Relaxed structures: P63/mmc Ho(10-11) on Fm-3m CaF2(111)

4 cells of Ho(10-11) on 7 of CaF2(111), with [11-2-3] along [1-21]; the film is strained by +1.7% and −4.0% in the plane and +0.8% along its normal. The learned potential PET-MAD placed the film on the substrate, for up to three pairs of terminations. DFT then relaxed up to 6 Å on each side of the interface, with the rest of the substrate held and the rest of the film rigid, and the same atoms of each slab alone.

The interface (Ca42F84Ho40), relaxed in r2SCAN+rVV10:
166
Lattice="0 6.6465 0 -13.4308 -3.3233 0 0 0 44.8" pbc="T T F"
F -13.427 -3.321 6.827
F -11.508 0.002 6.827
F -7.67 0.002 6.827
F -3.833 0.002 6.827
F -9.589 3.325 6.827
F -5.752 3.325 6.827
F -1.914 3.325 6.827
Ca -11.51 -2.217 7.636
Ca -13.429 1.106 7.636
Ca -9.591 1.106 7.636
Ca -5.754 1.106 7.636
Ca -1.917 1.106 7.636
Ca -7.673 4.429 7.636
Ca -3.835 4.429 7.636
F -13.426 -1.108 8.426
F -9.589 -1.108 8.426
F -5.752 -1.108 8.426
F -11.508 2.216 8.426
F -7.67 2.216 8.426
F -3.833 2.216 8.426
F -1.914 5.539 8.426
F -11.512 -2.216 9.969
F -9.593 1.107 9.969
F -5.756 1.107 9.969
F -1.918 1.107 9.969
F -7.674 4.431 9.969
F -3.837 4.431 9.969
F 0 4.43 9.969
Ca -9.597 -1.108 10.753
Ca -5.76 -1.108 10.753
Ca -11.516 2.215 10.753
Ca -7.678 2.215 10.753
Ca -3.841 2.215 10.753
Ca -0.004 2.215 10.753
Ca -1.922 5.538 10.753
F -11.512 -0.002 11.541
F -7.675 -0.002 11.541
F -3.837 -0.002 11.541
F -9.593 3.322 11.541
F -5.756 3.322 11.541
F -1.919 3.322 11.541
F 0 6.645 11.541
F -9.593 -1.108 13.112
F -5.756 -1.108 13.112
F -11.512 2.216 13.112
F -7.675 2.216 13.112
F -3.837 2.216 13.112
F 0 2.215 13.112
F -1.919 5.539 13.112
Ca -11.512 0 13.896
Ca -7.675 0 13.896
Ca -3.837 0 13.896
Ca 0 0 13.896
Ca -9.593 3.323 13.896
Ca -5.756 3.323 13.896
Ca -1.919 3.323 13.896
F -11.512 -2.216 14.679
F -9.593 1.108 14.679
F -5.756 1.108 14.679
F -1.919 1.108 14.679
F -7.675 4.431 14.679
F -3.837 4.431 14.679
F 0 4.431 14.679
F -11.512 0 16.246
F -7.675 0 16.246
F -3.837 0 16.246
F 0 0 16.246
F -9.593 3.323 16.246
F -5.756 3.323 16.246
F -1.919 3.323 16.246
Ca -11.512 -2.216 17.029
Ca -9.593 1.108 17.029
Ca -5.756 1.108 17.029
Ca -1.919 1.108 17.029
Ca -7.675 4.431 17.029
Ca -3.837 4.431 17.029
Ca 0 4.431 17.029
F -9.593 -1.108 17.812
F -5.756 -1.108 17.812
F -11.512 2.216 17.812
F -7.675 2.216 17.812
F -3.837 2.216 17.812
F 0 2.215 17.812
F -1.919 5.539 17.812
F -11.525 -2.201 19.379
F -13.427 1.129 19.382
F -9.6 1.118 19.372
F -5.744 1.095 19.375
F -1.916 1.091 19.377
F -7.669 4.424 19.364
F -3.834 4.417 19.37
Ca -9.594 -1.098 20.146
Ca -5.753 -1.125 20.138
Ca -11.508 2.24 20.147
Ca -7.673 2.207 20.146
Ca -3.811 2.199 20.183
Ca -0.024 2.249 20.173
Ca -1.922 5.506 20.187
F -11.514 0.019 20.94
F -7.668 -0.017 20.909
F -3.835 -0.043 20.945
F -5.742 3.296 20.925
F -1.924 3.307 20.948
F -9.579 3.356 20.926
F -0.022 0.044 20.962
F -5.787 -1.171 22.484
F -9.587 -1.073 22.495
F -7.686 2.196 22.457
F -3.802 2.151 22.53
F -11.473 2.305 22.454
F -0.026 2.331 22.572
F -1.911 5.439 22.564
Ca -13.416 -3.208 23.248
Ca -5.805 3.251 23.236
Ca -3.865 -0.104 23.273
Ca -7.659 -0.044 23.272
Ca -11.465 0.082 23.286
Ca -9.634 3.385 23.291
Ca -1.921 3.291 23.55
F -11.534 -2.102 24.129
F -1.955 0.911 24.148
F -5.75 1.088 24.051
F -9.494 1.22 24.061
F -7.723 4.332 24.132
F -13.166 1.397 24.17
F -3.975 4.258 24.154
Ho -5.729 0.776 26.333
Ho -9.245 1.064 26.323
Ho -2.16 0.194 26.363
Ho -12.595 1.681 26.358
Ho -11.557 -1.57 26.482
Ho -4.295 4.237 26.464
Ho -7.821 4.569 26.456
Ho -1.357 3.113 27.451
Ho -10.144 3.202 28.846
Ho -6.934 2.371 29.003
Ho -0.045 0.609 29.081
Ho -3.666 1.699 29.067
Ho -5.933 -0.97 29.364
Ho -9.267 -0.214 29.405
Ho -12.479 0.644 29.513
Ho -2.599 5.152 29.45
Ho -11.457 -1.553 31.718
Ho -1.384 2.601 31.718
Ho -4.741 3.432 31.718
Ho -8.099 4.263 31.718
Ho -3.831 0.13 32.141
Ho -7.188 0.961 32.141
Ho -10.546 1.792 32.141
Ho -0.473 5.946 32.141
Ho -6.019 -1.298 34.561
Ho -9.376 -0.467 34.561
Ho -12.734 0.364 34.561
Ho -2.661 4.518 34.561
Ho -1.746 1.194 34.998
Ho -5.104 2.025 34.998
Ho -8.461 2.856 34.998
Ho -11.819 3.687 34.998
Ho -3.955 -0.25 37.25
Ho -7.313 0.581 37.25
Ho -10.67 1.412 37.25
Ho -0.597 5.566 37.25
Ho -9.725 -1.931 37.644
Ho -13.083 -1.1 37.644
Ho -3.01 3.054 37.644
Ho -6.367 3.885 37.644

The strained slab of P63/mmc Ho(10-11) alone (Ho40), relaxed in r2SCAN+rVV10:
40
Lattice="0 6.6465 0 -13.4308 -3.3233 0 0 0 25.6" pbc="T T F"
Ho -2.244 -0.439 7.299
Ho -5.602 0.389 7.302
Ho -8.96 1.22 7.299
Ho -12.318 2.051 7.302
Ho -11.348 -1.196 7.62
Ho -1.274 2.959 7.623
Ho -4.632 3.789 7.621
Ho -7.989 4.62 7.622
Ho -0.12 0.688 9.839
Ho -3.478 1.52 9.839
Ho -6.836 2.35 9.839
Ho -10.194 3.182 9.839
Ho -5.94 -1.002 10.289
Ho -9.297 -0.169 10.287
Ho -12.655 0.66 10.289
Ho -2.582 4.817 10.287
Ho -11.483 -1.599 12.59
Ho -1.41 2.555 12.59
Ho -4.768 3.386 12.59
Ho -8.125 4.217 12.59
Ho -3.857 0.085 13.013
Ho -7.214 0.915 13.013
Ho -10.572 1.746 13.013
Ho -0.499 5.9 13.013
Ho -6.045 -1.343 15.432
Ho -9.402 -0.513 15.432
Ho -12.76 0.318 15.432
Ho -2.687 4.472 15.432
Ho -1.772 1.149 15.87
Ho -5.13 1.98 15.87
Ho -8.488 2.81 15.87
Ho -11.845 3.641 15.87
Ho -3.981 -0.295 18.122
Ho -7.339 0.535 18.122
Ho -10.697 1.366 18.122
Ho -0.623 5.52 18.122
Ho -9.751 -1.977 18.516
Ho -13.109 -1.146 18.516
Ho -3.036 3.008 18.516
Ho -6.393 3.839 18.516
